Relaxed structures: Pnma IrGe(101) on Im-3m W(110)

2 cells of IrGe(101) on 8 of W(110), with [010] along [3-31]; the film is strained by −0.3% and −4.7% in the plane and +2.5% along its normal. The learned potential PET-MAD placed the film on the substrate, for up to three pairs of terminations. DFT then relaxed up to 6 Å on each side of the interface, with the rest of the substrate held and the rest of the film rigid, and the same atoms of each slab alone.

The interface (24 Ge, 24 Ir and 48 W atoms), relaxed in r2SCAN+rVV10:
96
Lattice="-4.5594 5.1584 0 -6.3832 -5.1584 0 0 0 38.4" pbc="T T F"
W -5.47 -3.866 6.937
W -9.118 -1.287 6.937
W -6.382 -1.287 6.937
W -3.647 -1.287 6.937
W -7.294 1.292 6.937
W -4.559 1.292 6.937
W -1.823 1.292 6.937
W -5.47 3.871 6.937
W -6.382 -5.157 9.088
W -7.294 -2.578 9.088
W -4.558 -2.578 9.088
W -8.206 0.001 9.088
W -5.47 0.001 9.088
W -2.734 0.001 9.088
W -6.382 2.58 9.088
W -3.646 2.58 9.088
W -5.471 -3.869 11.316
W -9.119 -1.29 11.316
W -6.383 -1.29 11.316
W -3.647 -1.29 11.316
W -7.295 1.29 11.316
W -4.559 1.29 11.316
W -1.824 1.29 11.316
W -5.471 3.869 11.316
W -8.206 0 13.548
W -2.741 0 13.548
W -7.3 -2.578 13.551
W -4.555 -2.581 13.553
W -5.478 0.002 13.558
W -0.006 -0.002 13.556
W -6.387 2.579 13.554
W -3.651 2.581 13.553
W -5.474 -3.878 15.783
W -9.127 -1.288 15.777
W -6.371 -1.284 15.774
W -3.657 -1.285 15.792
W -7.292 1.287 15.82
W -4.566 1.283 15.798
W -1.824 1.302 15.78
W -5.471 3.881 15.781
W -6.388 -5.127 18.029
W -7.254 -2.561 17.962
W -4.555 -2.606 18.012
W -8.231 -0.066 18.025
W -2.757 0.027 18.003
W -6.364 2.623 17.984
W -3.641 2.586 17.986
W -5.503 -0.066 18.081
Ir -7.239 1.333 20.023
Ge -4.553 1.277 20.04
Ir -3.791 -1.286 20.124
Ge -1.321 -0.873 20.106
Ir -1.703 1.612 20.145
Ge -5.321 -3.934 20.256
Ir -3.477 3.826 20.351
Ge -7.271 -1.11 20.467
Ir -6.041 -2.45 22.084
Ir -8.482 0.359 22.286
Ir -3.972 1.577 22.298
Ir -1.965 -0.89 22.383
Ge -4.368 -0.796 22.529
Ge -6.472 1.821 22.477
Ge -1.551 1.454 23.019
Ge -3.946 3.974 22.979
Ge -7.537 -1.218 23.996
Ge -5.225 -3.825 24.121
Ge -2.677 -1.618 24.716
Ge -4.865 1.006 24.657
Ir -5.171 -1.416 24.789
Ir -0.738 -0.112 24.798
Ir -7.324 1.129 24.799
Ir -2.958 2.491 24.804
Ir -3.372 -0.025 26.529
Ir -5.651 2.554 26.529
Ir -5.391 -3.869 26.57
Ir -7.671 -1.29 26.57
Ge -1.456 1.461 26.718
Ge -3.735 4.04 26.718
Ge -5.218 -1.492 27.339
Ge -7.498 1.087 27.339
Ge -2.467 -1.536 28.292
Ge -4.746 1.043 28.292
Ge -6.217 -4.472 28.955
Ge -8.496 -1.893 28.955
Ir -2.326 0.835 29.027
Ir -4.605 3.414 29.027
Ir -4.284 -2.981 29.111
Ir -6.563 -0.402 29.111
Ir -6.897 -2.844 30.653
Ir -9.177 -0.265 30.653
Ir -2.494 -1.517 30.789
Ir -4.773 1.062 30.789
Ge -5.007 -1.386 31.032
Ge -7.286 1.193 31.032
Ge -2.333 0.916 31.502
Ge -4.612 3.495 31.502

The strained slab of Pnma IrGe(101) alone (24 Ge and 24 Ir atoms), relaxed in r2SCAN+rVV10:
48
Lattice="-4.5594 5.1584 0 -6.3832 -5.1584 0 0 0 25.6" pbc="T T F"
Ge -1.853 -1.097 6.936
Ge -4.027 1.543 7.012
Ge -5.457 -3.87 7.232
Ge -7.837 -1.387 7.569
Ir -1.53 1.291 7.648
Ir -4.027 4.037 7.674
Ir -3.631 -2.425 7.843
Ir -5.887 0.082 7.931
Ir -6.121 -2.463 9.346
Ir -8.605 0.351 9.33
Ir -1.865 -0.991 9.483
Ir -4.031 1.626 9.459
Ge -6.593 1.756 9.527
Ge -4.315 -0.83 9.573
Ge -1.637 1.388 10.149
Ge -3.972 3.992 10.156
Ge -7.553 -1.214 11.071
Ge -5.259 -3.801 11.246
Ge -2.676 -1.587 11.789
Ge -4.907 1.031 11.777
Ir -5.153 -1.38 11.927
Ir -7.371 1.144 11.91
Ir -2.985 2.514 11.941
Ir -0.746 -0.085 11.961
Ir -5.417 -3.857 13.7
Ir -7.697 -1.277 13.7
Ir -3.397 -0.013 13.66
Ir -5.677 2.567 13.66
Ge -1.481 1.474 13.848
Ge -3.761 4.053 13.848
Ge -5.244 -1.48 14.469
Ge -7.524 1.1 14.469
Ge -2.492 -1.523 15.422
Ge -4.772 1.056 15.422
Ge -6.242 -4.459 16.085
Ge -8.522 -1.88 16.085
Ir -4.309 -2.968 16.241
Ir -6.589 -0.389 16.241
Ir -2.351 0.848 16.157
Ir -4.631 3.427 16.157
Ir -6.923 -2.831 17.784
Ir -9.203 -0.252 17.784
Ir -2.519 -1.504 17.92
Ir -4.799 1.075 17.92
Ge -5.032 -1.373 18.162
Ge -7.312 1.206 18.162
Ge -2.358 0.929 18.632
Ge -4.638 3.508 18.632
